Relaxed structures from a DFT study of these cases:
- tricarbonyl(trimethylenemethane)ruthenium adsorbed on a full inhibitor layer of trimethoxy(propyl)silane (bound by Si(nPr)(OMe)3 + H* → SiC5H13O2* + CH4O; 2.0 per nm²) on amorphous WO3 with 4.1 OH per nm² (a model of tungsten's native oxide)
- the reaction O-H* + Ru(tmm)(CO)3 → O-Ru(CO)3(tmm·H)* (Ru(tmm)(CO)3 = tricarbonyl(trimethylenemethane)ruthenium) at a full inhibitor layer of trimethoxy(propyl)silane (bound by Si(nPr)(OMe)3 + H* → SiC5H13O2* + CH4O; 2.0 per nm²) on amorphous WO3 with 4.1 OH per nm² (a model of tungsten's native oxide)
- the reaction [C5H13O2Si]* + Ru(tmm)(CO)3 → [C5H13O2Si]Ru(tmm)(CO)2* + CO (Ru(tmm)(CO)3 = tricarbonyl(trimethylenemethane)ruthenium) at a full inhibitor layer of trimethoxy(propyl)silane (bound by Si(nPr)(OMe)3 + H* → SiC5H13O2* + CH4O; 2.0 per nm²) on amorphous WO3 with 4.1 OH per nm² (a model of tungsten's native oxide)
- the reaction Ru(tmm)(CO)3 → Ru(tmm)(CO)2* + CO (Ru(tmm)(CO)3 = tricarbonyl(trimethylenemethane)ruthenium) at a full inhibitor layer of trimethoxy(propyl)silane (bound by Si(nPr)(OMe)3 + H* → SiC5H13O2* + CH4O; 2.0 per nm²) on amorphous WO3 with 4.1 OH per nm² (a model of tungsten's native oxide)
- tricarbonyl(trimethylenemethane)ruthenium adsorbed on a full inhibitor layer of trimethoxy(propyl)silane (bound by Si(nPr)(OMe)3 + H* → SiC5H13O2* + CH4O; 2.0 per nm²), less one molecule per cell, on amorphous WO3 with 4.1 OH per nm² (a model of tungsten's native oxide)
- the reaction O-H* + Ru(tmm)(CO)3 → O-Ru(CO)3(tmm·H)* (Ru(tmm)(CO)3 = tricarbonyl(trimethylenemethane)ruthenium) at a full inhibitor layer of trimethoxy(propyl)silane (bound by Si(nPr)(OMe)3 + H* → SiC5H13O2* + CH4O; 2.0 per nm²), less one molecule per cell, on amorphous WO3 with 4.1 OH per nm² (a model of tungsten's native oxide)
- the reaction [C5H13O2Si]* + Ru(tmm)(CO)3 → [C5H13O2Si]Ru(tmm)(CO)2* + CO (Ru(tmm)(CO)3 = tricarbonyl(trimethylenemethane)ruthenium) at a full inhibitor layer of trimethoxy(propyl)silane (bound by Si(nPr)(OMe)3 + H* → SiC5H13O2* + CH4O; 2.0 per nm²), less one molecule per cell, on amorphous WO3 with 4.1 OH per nm² (a model of tungsten's native oxide)
- the reaction Ru(tmm)(CO)3 → Ru(tmm)(CO)2* + CO (Ru(tmm)(CO)3 = tricarbonyl(trimethylenemethane)ruthenium) at a full inhibitor layer of trimethoxy(propyl)silane (bound by Si(nPr)(OMe)3 + H* → SiC5H13O2* + CH4O; 2.0 per nm²), less one molecule per cell, on amorphous WO3 with 4.1 OH per nm² (a model of tungsten's native oxide)

They can include metastable forms and reference structures, such as a clean host or a free molecule. Learned potentials proposed many of the starting structures, and made any amorphous part.

A slab (C10H30O79Si2W24), relaxed in r2SCAN+rVV10 with the first 41 atoms held:
145
Lattice="13 0 0 -6.5 11.2583 0 0 0 30" pbc="T T F"
O 9.265 6.312 6
O 4.03 7.802 6.834
O 5.083 1.396 6.901
O 6.802 7.093 6.995
W 8.525 6.497 7.505
O 9.619 2.319 7.848
W 5.19 7.299 7.954
O -4.59 11.031 8.09
O 8.461 4.839 8.161
O -3.351 7.589 8.39
W 5.209 1.922 8.495
O -0.436 8.037 8.541
O 4.078 3.421 8.591
O 6.772 2.964 8.651
O 0 2.267 8.779
O 4.562 5.848 8.786
O 1.914 5.646 9.039
W 8.707 3.062 9.056
O 5.324 8.605 9.173
O 6.236 0.538 9.312
O -2.498 9.727 9.434
O 3.776 1.086 9.534
O 7.17 6.813 9.628
W -1.751 8.041 9.59
W 3.143 4.679 9.686
W -3.952 10.958 9.659
O -5.116 9.355 10.006
O -2.032 6.262 10.066
O 8.383 1.628 10.191
O 9.856 3.882 10.182
O 2.038 3.284 10.321
W 0.402 2.379 10.408
O 1.269 0.734 10.642
W 6.707 8.163 10.662
O -0.513 4.042 10.75
W 7.045 0.512 11.014
O 11.819 1.503 11.228
O 2.555 7.682 11.188
O 1.342 10.29 11.179
O 3.686 5.254 11.291
O -0.996 8.367 11.286
O 5.675 9.825 11.308
W -1.933 4.947 11.435
O 5.258 7.301 11.636
O 5.389 0.165 11.759
O -3.487 10.369 11.778
O 9.23 5.72 11.972
O 7.731 7.871 12.195
W 5.107 11.233 12.202
O -1.004 6.099 12.431
W 3.574 7.052 12.381
O 7.277 1.669 12.52
O 3.235 1.661 12.574
O 3.448 11.002 12.705
O 0.591 2.652 12.784
O 10.596 3.737 12.782
W 3.881 0.136 12.94
W -0.706 8.199 13.177
W 8.787 6.786 13.338
O -2.713 7.725 13.288
O 1.018 8.799 13.301
O 2.287 6.09 13.521
O 3.594 8.482 13.556
O -1.374 9.704 13.736
O 6.09 11.232 13.655
O 7.237 5.915 14.034
O 4.586 5.865 14.073
O 5.292 0.986 14.201
W 6.795 1.924 14.334
O 6.124 3.533 14.275
O 2.583 3.564 14.316
O 7.937 0.057 14.448
W 2.373 9.816 14.394
W 0.752 3.144 14.455
O 9.704 5.465 14.526
O -3.711 10.927 14.523
O 8.674 2.885 14.556
O -0.732 4.195 14.634
W 10.237 3.702 14.682
O -0.541 7.188 14.75
O 11.033 1.876 14.792
H -0.705 6.228 14.751
O -4.697 8.173 14.864
W 2.988 5.28 15.085
O 3.967 10.526 15.302
W 6.036 5.523 15.394
O 0.525 1.694 15.47
W -4.622 9.786 15.608
W 11.805 0.464 15.69
O 1.835 9.021 15.823
O 1.326 4.522 15.981
O 4.38 4.656 16.106
H 2.199 7.581 16.096
O 6.715 10.394 16.056
O 6.914 1.81 16.236
H 3.87 1.975 16.241
O 2.675 6.701 16.188
O 6.023 6.998 16.233
O 10.441 3.916 16.533
H 0.61 4.987 16.487
H 7.097 3.564 16.612
O 7.068 4.545 16.598
H 9.038 6.309 16.756
H -0.823 8.706 16.839
O -0.561 10.726 16.803
O -3.755 9.627 17.063
O 11.468 0.876 17.302
C 3.714 1.796 17.308
H 3.124 0.886 17.44
O -0.658 5.484 17.438
Si 6.274 0.909 17.479
C -0.653 9.519 17.545
H -2.832 7.34 17.581
H 3.166 2.643 17.723
Si -2.226 4.998 17.738
C -3.408 6.413 17.693
O 4.945 1.68 18.013
H 0.805 6.814 18
H 0.281 9.323 18.08
H -1.486 9.553 18.254
C -0.037 6.294 18.453
H 8.634 2.633 18.619
H 7.797 7.217 18.553
H 8.307 0.217 18.651
H -0.742 7.029 18.85
C 7.447 0.85 18.898
C 8.612 6.558 18.867
H -0.406 3.289 19.007
H 8.152 5.592 19.094
O -2.255 4.257 19.178
H 11.2 2.239 19.297
H 0.319 5.664 19.272
C 7.927 2.236 19.356
H 7.085 2.936 19.381
C -1.359 3.204 19.539
H 6.926 0.351 19.725
H -3.302 8.116 19.902
C -3.724 7.129 20.112
H -2.92 6.479 20.464
H -1.179 3.271 20.612
C 8.583 2.199 20.73
H 9.407 1.483 20.752
H 8.56 7.245 20.926
H 8.977 3.179 21.005
H 7.861 1.895 21.491

A slab (C10H30O79Si2W24), relaxed in r2SCAN+rVV10 with the first 41 atoms held:
145
Lattice="13 0 0 -6.5 11.2583 0 0 0 30" pbc="T T F"
O 9.265 6.312 6
O 4.03 7.802 6.834
O 5.083 1.396 6.901
O 6.802 7.093 6.995
W 8.525 6.497 7.505
O 9.619 2.319 7.848
W 5.19 7.299 7.954
O -4.59 11.031 8.09
O 8.461 4.839 8.161
O -3.351 7.589 8.39
W 5.209 1.922 8.495
O -0.436 8.037 8.541
O 4.078 3.421 8.591
O 6.772 2.964 8.651
O 0 2.267 8.779
O 4.562 5.848 8.786
O 1.914 5.646 9.039
W 8.707 3.062 9.056
O 5.324 8.605 9.173
O 6.236 0.538 9.312
O -2.498 9.727 9.434
O 3.776 1.086 9.534
O 7.17 6.813 9.628
W -1.751 8.041 9.59
W 3.143 4.679 9.686
W -3.952 10.958 9.659
O -5.116 9.355 10.006
O -2.032 6.262 10.066
O 8.383 1.628 10.191
O 9.856 3.882 10.182
O 2.038 3.284 10.321
W 0.402 2.379 10.408
O 1.269 0.734 10.642
W 6.707 8.163 10.662
O -0.513 4.042 10.75
W 7.045 0.512 11.014
O 11.819 1.503 11.228
O 2.555 7.682 11.188
O 1.342 10.29 11.179
O 3.686 5.254 11.291
O -0.996 8.367 11.286
O 5.67 9.827 11.309
W -1.93 4.949 11.437
O 5.261 7.301 11.636
O 5.388 0.17 11.759
O -3.489 10.375 11.782
O 9.235 5.723 11.975
O 7.732 7.874 12.195
W 5.102 11.234 12.204
O -1.003 6.104 12.433
W 3.574 7.048 12.379
O 7.285 1.648 12.534
O 3.245 1.668 12.577
O 3.441 11.004 12.713
O 0.588 2.648 12.784
O 10.599 3.744 12.783
W 3.884 0.14 12.941
W -0.699 8.2 13.175
W 8.79 6.79 13.339
O -2.71 7.729 13.298
O 1.022 8.799 13.289
O 2.284 6.091 13.522
O 3.607 8.48 13.552
O -1.371 9.708 13.73
O 6.087 11.229 13.654
O 7.234 5.911 14.013
O 4.582 5.854 14.052
O 5.292 0.972 14.23
W 6.804 1.91 14.347
O 6.13 3.517 14.265
O 2.576 3.552 14.319
W 2.388 9.808 14.394
O 7.918 0.03 14.48
O 8.686 2.888 14.541
W 0.746 3.14 14.455
O 9.702 5.474 14.539
O -3.713 10.925 14.523
O -0.737 4.192 14.632
W 10.24 3.714 14.687
O 11.032 1.875 14.791
H -0.736 6.258 14.805
O -0.532 7.208 14.757
O -4.71 8.171 14.861
W 2.988 5.271 15.079
O 3.964 10.521 15.311
W 6.03 5.521 15.367
O 0.519 1.691 15.474
W -4.634 9.784 15.601
W 11.801 0.469 15.691
O 1.858 8.973 15.801
O 1.318 4.53 15.974
O 4.386 4.631 16.081
H 2.245 7.575 16.098
O 6.709 10.394 16.058
O 6.963 1.846 16.235
O 2.705 6.683 16.195
O 6.008 6.994 16.208
H -1.283 10.661 16.314
O 10.452 3.905 16.538
H 0.607 5.019 16.466
H 7.107 3.569 16.551
O 7.062 4.55 16.577
H 4.277 1.924 16.679
H -0.424 9.156 16.657
O -3.753 9.625 17.048
C -0.76 10.096 17.092
O 11.469 0.879 17.304
O -0.704 5.606 17.32
H 8.64 5.878 17.445
H -3.156 7.141 17.49
O 0.378 10.799 17.584
H 0.662 7.098 17.698
Si 6.86 1.155 17.752
C 4.196 1.783 17.762
Si -2.166 4.94 17.771
H -1.459 9.895 17.906
H 3.636 0.865 17.963
C -3.476 6.219 17.991
H 3.654 2.634 18.177
C -0.187 6.632 18.191
H 9.204 1.305 18.328
O 5.474 1.725 18.384
H -0.947 7.393 18.378
C 8.281 1.684 18.785
H 8.361 2.778 18.757
H 0.064 3.629 18.967
H 7.093 7.101 18.99
H -1.064 2.264 19.117
H 0.135 6.197 19.14
H -4.775 8.45 19.073
O -1.954 4.134 19.157
C 9.127 6.515 19.446
C -0.852 3.278 19.453
C 7.962 7.493 19.526
H 8.861 5.579 19.944
H -3.013 6.911 19.996
C 8.18 1.207 20.241
H 8.049 0.121 20.259
H -0.706 3.283 20.533
H 10.303 1.114 20.65
H 7.668 7.676 20.561
H 7.282 1.632 20.699
H 9.567 2.667 21.044
C 9.407 1.586 21.06
H 9.307 1.27 22.1

A slab (C10H30O79Si2W24), relaxed in r2SCAN+rVV10 with the first 41 atoms held:
145
Lattice="13 0 0 -6.5 11.2583 0 0 0 30" pbc="T T F"
O 9.265 6.312 6
O 4.03 7.802 6.834
O 5.083 1.396 6.901
O 6.802 7.093 6.995
W 8.525 6.497 7.505
O 9.619 2.319 7.848
W 5.19 7.299 7.954
O -4.59 11.031 8.09
O 8.461 4.839 8.161
O -3.351 7.589 8.39
W 5.209 1.922 8.495
O -0.436 8.037 8.541
O 4.078 3.421 8.591
O 6.772 2.964 8.651
O 0 2.267 8.779
O 4.562 5.848 8.786
O 1.914 5.646 9.039
W 8.707 3.062 9.056
O 5.324 8.605 9.173
O 6.236 0.538 9.312
O -2.498 9.727 9.434
O 3.776 1.086 9.534
O 7.17 6.813 9.628
W -1.751 8.041 9.59
W 3.143 4.679 9.686
W -3.952 10.958 9.659
O -5.116 9.355 10.006
O -2.032 6.262 10.066
O 8.383 1.628 10.191
O 9.856 3.882 10.182
O 2.038 3.284 10.321
W 0.402 2.379 10.408
O 1.269 0.734 10.642
W 6.707 8.163 10.662
O -0.513 4.042 10.75
W 7.045 0.512 11.014
O 11.819 1.503 11.228
O 2.555 7.682 11.188
O 1.342 10.29 11.179
O 3.686 5.254 11.291
O -0.996 8.367 11.286
O 5.672 9.824 11.312
W -1.93 4.949 11.438
O 5.259 7.298 11.632
O 5.387 0.172 11.76
O -3.487 10.372 11.783
O 9.237 5.727 11.969
O 7.735 7.88 12.194
W 5.099 11.234 12.202
O -1 6.103 12.433
W 3.575 7.047 12.378
O 7.283 1.65 12.534
O 3.242 1.66 12.591
O 3.44 10.998 12.714
O 0.587 2.654 12.789
O 10.602 3.747 12.787
W 3.886 0.132 12.946
W -0.696 8.196 13.174
W 8.791 6.792 13.334
O -2.709 7.734 13.29
O 1.025 8.793 13.287
O 2.283 6.086 13.522
O 3.605 8.479 13.55
O -1.359 9.71 13.731
O 6.079 11.238 13.656
O 4.581 5.839 14.036
O 7.231 5.909 13.994
O 5.296 0.971 14.234
W 6.805 1.911 14.348
O 2.579 3.544 14.33
O 6.132 3.519 14.269
W 2.385 9.807 14.393
O 7.921 0.032 14.47
O 8.686 2.894 14.535
W 0.746 3.14 14.461
O 9.701 5.479 14.533
O -3.703 10.91 14.534
O -0.742 4.188 14.644
W 10.238 3.718 14.692
O 11.022 1.878 14.811
H -0.733 6.254 14.798
O -0.532 7.205 14.755
O -4.702 8.158 14.869
W 2.994 5.267 15.074
O 3.962 10.522 15.305
W 6.034 5.524 15.354
O 0.518 1.69 15.476
W -4.632 9.773 15.61
W 11.799 0.465 15.694
O 1.852 8.97 15.796
O 1.315 4.537 15.969
O 6.708 10.387 16.048
O 4.396 4.638 16.08
H 2.244 7.567 16.096
O 6.98 1.844 16.234
O 2.716 6.683 16.19
O 5.992 7.011 16.173
H -1.267 10.604 16.3
O 10.426 3.927 16.545
H 0.595 5.019 16.453
H 4.28 1.919 16.635
H 7.148 3.604 16.551
O 7.091 4.583 16.568
H -0.408 9.117 16.715
H 8.969 6.372 17.031
O -3.769 9.616 17.067
C -0.755 10.072 17.108
O 11.472 0.861 17.312
O -0.7 5.586 17.345
O 0.373 10.798 17.588
Si 6.85 1.154 17.748
C 4.185 1.775 17.717
Si -2.194 4.972 17.77
H 3.628 0.854 17.909
H 0.867 6.816 17.855
H -1.466 9.9 17.918
C -3.458 6.301 17.962
H 3.632 2.622 18.124
H -2.938 7.263 18.052
C -0.09 6.507 18.271
H 9.166 1.204 18.437
O 5.454 1.726 18.357
H -0.718 7.387 18.407
H 7.009 7.4 18.383
H 8.412 2.761 18.7
C 8.252 1.681 18.811
H -0.072 3.497 18.93
H 8.02 5.198 19.03
H 11.701 2.245 19.207
O -2.035 4.18 19.172
H 0.075 6.024 19.237
C 8.586 6.126 19.151
C 7.622 7.298 19.28
H 8.166 8.236 19.42
C -0.992 3.254 19.474
H 9.167 6.014 20.071
H 6.951 7.166 20.132
C 8.04 1.34 20.293
H 7.845 0.267 20.395
H -0.796 3.307 20.545
H 7.143 1.85 20.654
H 10.126 1.173 20.848
H 9.456 2.791 21.053
C 9.235 1.726 21.154
H 9.054 1.512 22.209

A slab (C17H36O82RuSi2W24), relaxed in r2SCAN+rVV10 with the first 41 atoms held:
162
Lattice="13 0 0 -6.5 11.2583 0 0 0 30" pbc="T T F"
O 9.265 6.312 6
O 4.03 7.802 6.834
O 5.083 1.396 6.901
O 6.802 7.093 6.995
W 8.525 6.497 7.505
O 9.619 2.319 7.848
W 5.19 7.299 7.954
O -4.59 11.031 8.09
O 8.461 4.839 8.161
O -3.351 7.589 8.39
W 5.209 1.922 8.495
O -0.436 8.037 8.541
O 4.078 3.421 8.591
O 6.772 2.964 8.651
O 0 2.267 8.779
O 4.562 5.848 8.786
O 1.914 5.646 9.039
W 8.707 3.062 9.056
O 5.324 8.605 9.173
O 6.236 0.538 9.312
O -2.498 9.727 9.434
O 3.776 1.086 9.534
O 7.17 6.813 9.628
W -1.751 8.041 9.59
W 3.143 4.679 9.686
W -3.952 10.958 9.659
O -5.116 9.355 10.006
O -2.032 6.262 10.066
O 8.383 1.628 10.191
O 9.856 3.882 10.182
O 2.038 3.284 10.321
W 0.402 2.379 10.408
O 1.269 0.734 10.642
W 6.707 8.163 10.662
O -0.513 4.042 10.75
W 7.045 0.512 11.014
O 11.819 1.503 11.228
O 2.555 7.682 11.188
O 1.342 10.29 11.179
O 3.686 5.254 11.291
O -0.996 8.367 11.286
O 5.688 9.816 11.362
W -1.935 4.939 11.461
O 5.285 7.269 11.629
O 5.364 0.226 11.744
O -3.5 10.412 11.785
O 9.244 5.745 11.978
O 7.755 7.901 12.19
W 5.105 11.245 12.222
O -1 6.108 12.442
W 3.585 7.05 12.37
O 7.301 1.607 12.542
O 3.222 1.695 12.68
O 3.443 11.047 12.699
O 10.611 3.775 12.822
O 0.665 2.883 12.94
W 3.886 0.154 12.954
W -0.708 8.169 13.167
W 8.763 6.796 13.337
O 1.008 8.676 13.293
O -2.71 7.71 13.397
O 3.656 8.516 13.497
O 2.398 6.1 13.556
O -1.361 9.712 13.647
O 12.556 0.068 13.699
O 7.221 5.898 13.972
O 6.162 3.459 14.248
O 4.653 5.929 14.168
O 5.306 0.93 14.251
W 6.833 1.851 14.349
W 2.42 9.74 14.421
O 8.654 2.846 14.458
O -3.686 10.888 14.547
O 1.403 11.206 14.492
W 0.734 3.277 14.622
O 9.653 5.484 14.57
W 10.162 3.728 14.766
O -0.545 7.202 14.83
O 2.603 3.508 14.9
O -0.919 4.061 14.858
O 8.225 8.161 14.861
O 10.886 1.848 14.954
W 3.121 5.344 15.193
H 0.495 5.907 15.25
H -1.322 6.757 15.208
O 3.964 10.476 15.335
W 6.138 5.421 15.422
O 1.098 5.149 15.469
O 0.414 1.784 15.563
W -4.638 9.764 15.61
W 11.769 0.479 15.738
O 1.887 8.799 15.725
O 4.589 4.476 16.072
O 6.722 10.407 16.056
H -1.165 10.548 16.095
O 7.023 1.787 16.26
O 6.135 6.838 16.374
H 7.33 3.454 16.502
O 7.278 4.437 16.504
H -0.372 9.015 16.469
O 10.039 3.897 16.631
O 3.068 6.427 16.601
H 4.312 2.026 16.689
C -0.697 9.963 16.891
O -3.776 9.558 17.068
O -1.437 5.857 17.201
H 4.352 8.649 17.199
O 11.472 0.775 17.389
H 8.522 6.676 17.35
H 0.357 6.803 17.422
O 0.448 10.627 17.43
H 2.811 9.488 17.522
H 3.688 0.596 17.558
Si 6.873 0.972 17.698
C 4.192 1.558 17.67
H -1.435 9.79 17.677
Si -2.715 5.025 17.819
O 1.205 3.676 18.02
C -0.554 6.631 17.996
C 3.725 9.109 17.965
C 8.895 6.163 18.241
H -0.992 7.597 18.249
O 5.435 1.394 18.337
H 3.563 2.204 18.287
C 1.855 4.581 18.262
H 9.183 1.131 18.419
H 4.29 9.947 18.385
H -1.067 2.811 18.512
C 4.713 4.789 18.636
H 8.059 5.566 18.618
Ru 3.14 5.92 18.745
H -2.977 7.906 18.847
C 8.22 1.381 18.884
O 5.67 4.223 18.87
H -0.301 6.11 18.926
H 1.329 8.303 18.865
H 7.604 8.48 19.045
H 8.247 2.459 19.08
C 3.446 8.176 19.088
O -2.367 4.286 19.221
H 5.505 7.633 19.182
C -3.675 7.198 19.297
C -1.449 3.226 19.444
C 2.118 7.843 19.449
C 4.536 7.48 19.64
C 8.142 7.976 19.852
H 11.043 2.431 19.986
H 1.469 10.788 19.966
H -0.615 3.591 20.05
H -3.148 6.702 20.118
C 8.044 0.598 20.195
H 7.448 7.305 20.364
C 2.947 5.398 20.5
H 1.864 7.629 20.482
H -4.538 8.739 20.566
H 7.09 0.876 20.655
H 4.558 7.195 20.685
H 10.128 0.481 20.775
C 9.175 0.821 21.19
H 9.278 1.88 21.437
O 2.801 5.061 21.584
H 9.001 0.276 22.12

A slab (C17H36O82RuSi2W24), relaxed in r2SCAN+rVV10 with the first 41 atoms held:
162
Lattice="13 0 0 -6.5 11.2583 0 0 0 30" pbc="T T F"
O 9.265 6.312 6
O 4.03 7.802 6.834
O 5.083 1.396 6.901
O 6.802 7.093 6.995
W 8.525 6.497 7.505
O 9.619 2.319 7.848
W 5.19 7.299 7.954
O -4.59 11.031 8.09
O 8.461 4.839 8.161
O -3.351 7.589 8.39
W 5.209 1.922 8.495
O -0.436 8.037 8.541
O 4.078 3.421 8.591
O 6.772 2.964 8.651
O 0 2.267 8.779
O 4.562 5.848 8.786
O 1.914 5.646 9.039
W 8.707 3.062 9.056
O 5.324 8.605 9.173
O 6.236 0.538 9.312
O -2.498 9.727 9.434
O 3.776 1.086 9.534
O 7.17 6.813 9.628
W -1.751 8.041 9.59
W 3.143 4.679 9.686
W -3.952 10.958 9.659
O -5.116 9.355 10.006
O -2.032 6.262 10.066
O 8.383 1.628 10.191
O 9.856 3.882 10.182
O 2.038 3.284 10.321
W 0.402 2.379 10.408
O 1.269 0.734 10.642
W 6.707 8.163 10.662
O -0.513 4.042 10.75
W 7.045 0.512 11.014
O 11.819 1.503 11.228
O 2.555 7.682 11.188
O 1.342 10.29 11.179
O 3.686 5.254 11.291
O -0.996 8.367 11.286
O 5.687 9.816 11.361
W -1.935 4.939 11.461
O 5.285 7.27 11.63
O 5.364 0.226 11.743
O -3.5 10.411 11.785
O 9.244 5.745 11.979
O 7.755 7.901 12.19
W 5.107 11.245 12.223
O -1.001 6.108 12.442
W 3.585 7.051 12.37
O 7.302 1.606 12.542
O 3.222 1.695 12.678
O 3.445 11.047 12.701
O 10.609 3.775 12.82
O 0.666 2.883 12.936
W 3.886 0.155 12.954
W -0.708 8.169 13.166
W 8.762 6.796 13.338
O 1.007 8.675 13.296
O -2.711 7.71 13.398
O 3.656 8.518 13.497
O 2.398 6.101 13.555
O -1.361 9.713 13.646
O 12.56 0.063 13.699
O 7.223 5.897 13.974
O 5.305 0.932 14.25
O 6.163 3.46 14.246
O 4.653 5.931 14.169
W 6.832 1.852 14.348
W 2.422 9.741 14.423
O 8.654 2.846 14.459
O -3.687 10.89 14.546
O 1.404 11.206 14.493
W 0.735 3.277 14.619
O 9.656 5.483 14.573
W 10.163 3.727 14.765
O -0.552 7.199 14.829
O 10.89 1.846 14.941
O 2.604 3.509 14.898
O -0.918 4.061 14.852
O 8.221 8.164 14.859
W 3.121 5.344 15.192
H -1.333 6.735 15.176
H 0.494 5.906 15.257
O 3.966 10.476 15.339
W 6.138 5.421 15.424
O 1.099 5.147 15.468
O 0.417 1.785 15.559
W -4.639 9.766 15.61
W 11.77 0.482 15.737
O 1.889 8.798 15.725
O 4.589 4.477 16.072
O 6.724 10.412 16.064
H -1.161 10.555 16.083
O 7.02 1.79 16.26
O 6.135 6.839 16.376
H 7.327 3.452 16.502
O 7.277 4.435 16.505
H -0.376 9.018 16.458
O 10.045 3.884 16.631
O 3.065 6.424 16.602
H 4.315 2.073 16.717
C -0.697 9.967 16.88
O -3.772 9.555 17.064
O -1.394 5.798 17.222
H 4.332 8.661 17.205
H 8.576 6.687 17.315
O 11.47 0.792 17.385
H 0.356 6.82 17.442
O 0.45 10.626 17.421
H 3.701 0.601 17.523
H 2.791 9.497 17.54
Si 6.875 0.97 17.696
C 4.196 1.563 17.677
H -1.437 9.798 17.664
Si -2.702 5.006 17.825
O 1.176 3.676 18.017
C -0.563 6.64 18.001
C 3.706 9.115 17.977
C 8.917 6.167 18.215
H -1.041 7.6 18.197
O 5.438 1.385 18.341
H 3.557 2.175 18.319
C 1.832 4.577 18.255
H 9.19 1.157 18.402
H 4.274 9.95 18.4
C 4.694 4.778 18.633
H 8.062 5.577 18.562
H -1.13 2.716 18.663
Ru 3.126 5.912 18.741
C 8.226 1.376 18.878
O 5.652 4.212 18.871
H -2.976 7.909 18.865
H 1.315 8.304 18.891
H -0.314 6.173 18.96
H 7.595 8.466 19.014
H 8.234 2.449 19.1
C 3.435 8.172 19.093
O -2.403 4.27 19.239
H 5.491 7.618 19.16
C -3.681 7.192 19.29
C -1.438 3.275 19.546
C 2.11 7.839 19.463
C 4.527 7.465 19.628
C 8.12 7.958 19.828
H 1.517 10.754 19.916
H -0.564 3.742 20.009
H -3.171 6.689 20.118
C 8.076 0.558 20.172
H 11.121 2.58 20.258
H 7.421 7.277 20.319
C 2.934 5.389 20.496
H 1.865 7.614 20.496
H 7.123 0.808 20.649
H -4.58 8.715 20.555
H 10.172 0.489 20.711
H 4.56 7.177 20.673
C 9.216 0.775 21.157
H 9.284 1.825 21.451
O 2.787 5.044 21.577
H 9.077 0.182 22.064

A slab (C10H30O79Si2W24), relaxed in r2SCAN+rVV10 with the first 41 atoms held:
145
Lattice="13 0 0 -6.5 11.2583 0 0 0 30" pbc="T T F"
O 9.265 6.312 6
O 4.03 7.802 6.834
O 5.083 1.396 6.901
O 6.802 7.093 6.995
W 8.525 6.497 7.505
O 9.619 2.319 7.848
W 5.19 7.299 7.954
O -4.59 11.031 8.09
O 8.461 4.839 8.161
O -3.351 7.589 8.39
W 5.209 1.922 8.495
O -0.436 8.037 8.541
O 4.078 3.421 8.591
O 6.772 2.964 8.651
O 0 2.267 8.779
O 4.562 5.848 8.786
O 1.914 5.646 9.039
W 8.707 3.062 9.056
O 5.324 8.605 9.173
O 6.236 0.538 9.312
O -2.498 9.727 9.434
O 3.776 1.086 9.534
O 7.17 6.813 9.628
W -1.751 8.041 9.59
W 3.143 4.679 9.686
W -3.952 10.958 9.659
O -5.116 9.355 10.006
O -2.032 6.262 10.066
O 8.383 1.628 10.191
O 9.856 3.882 10.182
O 2.038 3.284 10.321
W 0.402 2.379 10.408
O 1.269 0.734 10.642
W 6.707 8.163 10.662
O -0.513 4.042 10.75
W 7.045 0.512 11.014
O 11.819 1.503 11.228
O 2.555 7.682 11.188
O 1.342 10.29 11.179
O 3.686 5.254 11.291
O -0.996 8.367 11.286
O 5.672 9.825 11.312
W -1.93 4.949 11.438
O 5.26 7.299 11.635
O 5.387 0.172 11.76
O -3.488 10.373 11.784
O 9.237 5.727 11.969
O 7.734 7.879 12.194
W 5.098 11.234 12.202
O -1.002 6.103 12.433
W 3.575 7.047 12.379
O 7.285 1.647 12.536
O 3.242 1.661 12.589
O 3.438 11 12.712
O 0.589 2.653 12.787
O 10.599 3.746 12.786
W 3.886 0.133 12.946
W -0.698 8.198 13.174
W 8.792 6.792 13.334
O -2.709 7.735 13.291
O 1.024 8.793 13.289
O 2.284 6.084 13.522
O 3.604 8.474 13.556
O -1.363 9.71 13.731
O 6.077 11.239 13.656
O 4.582 5.84 14.037
O 7.232 5.909 13.994
O 5.295 0.971 14.235
W 6.805 1.909 14.349
O 2.581 3.539 14.332
O 6.134 3.517 14.268
W 2.384 9.803 14.399
O 7.919 0.028 14.477
O 8.685 2.894 14.536
W 0.747 3.138 14.46
O 9.702 5.48 14.532
O -3.704 10.911 14.533
O -0.743 4.183 14.641
W 10.238 3.717 14.691
O 11.02 1.877 14.815
H -0.746 6.261 14.807
O -0.532 7.209 14.756
O -4.702 8.158 14.869
W 2.995 5.265 15.074
O 3.961 10.517 15.311
W 6.035 5.522 15.354
O 0.515 1.688 15.475
W -4.633 9.773 15.608
W 11.797 0.464 15.696
O 1.849 8.967 15.803
O 1.312 4.54 15.963
O 6.706 10.385 16.047
O 4.398 4.634 16.079
H 2.25 7.562 16.106
O 6.978 1.844 16.235
O 2.722 6.678 16.192
O 5.991 7.009 16.171
H -1.32 10.655 16.339
H 0.59 5.033 16.434
O 10.426 3.931 16.544
H 7.148 3.603 16.553
O 7.092 4.582 16.569
H 4.282 1.938 16.662
H -0.455 9.151 16.669
H 8.946 6.358 17.03
O -3.773 9.618 17.067
C -0.785 10.092 17.11
O 11.475 0.86 17.315
O -0.717 5.626 17.292
H 0.497 7.261 17.595
O 0.36 10.797 17.583
Si 6.856 1.152 17.749
C 4.196 1.796 17.745
Si -2.19 4.993 17.754
H 3.633 0.88 17.943
H -1.471 9.889 17.934
C -3.469 6.307 17.954
H -2.962 7.277 18.023
H 3.654 2.648 18.157
C -0.089 6.563 18.19
H 9.18 1.188 18.412
O 5.471 1.736 18.373
H 6.986 7.369 18.394
H 8.435 2.746 18.69
C 8.272 1.666 18.799
H -0.057 3.5 18.837
H -0.833 7.124 18.758
H 0.565 6.03 18.883
H 8.041 5.192 19.054
H -1.282 2.273 19.214
O -1.997 4.214 19.159
C 8.593 6.131 19.157
C 7.612 7.289 19.285
C -0.949 3.285 19.435
H 8.144 8.236 19.406
H 9.187 6.038 20.07
H 6.955 7.156 20.147
C 8.078 1.319 20.282
H 7.884 0.246 20.382
H -0.697 3.367 20.492
H 7.185 1.828 20.656
H 10.171 1.151 20.811
H 9.503 2.768 21.03
C 9.284 1.703 21.13
H 9.115 1.485 22.186
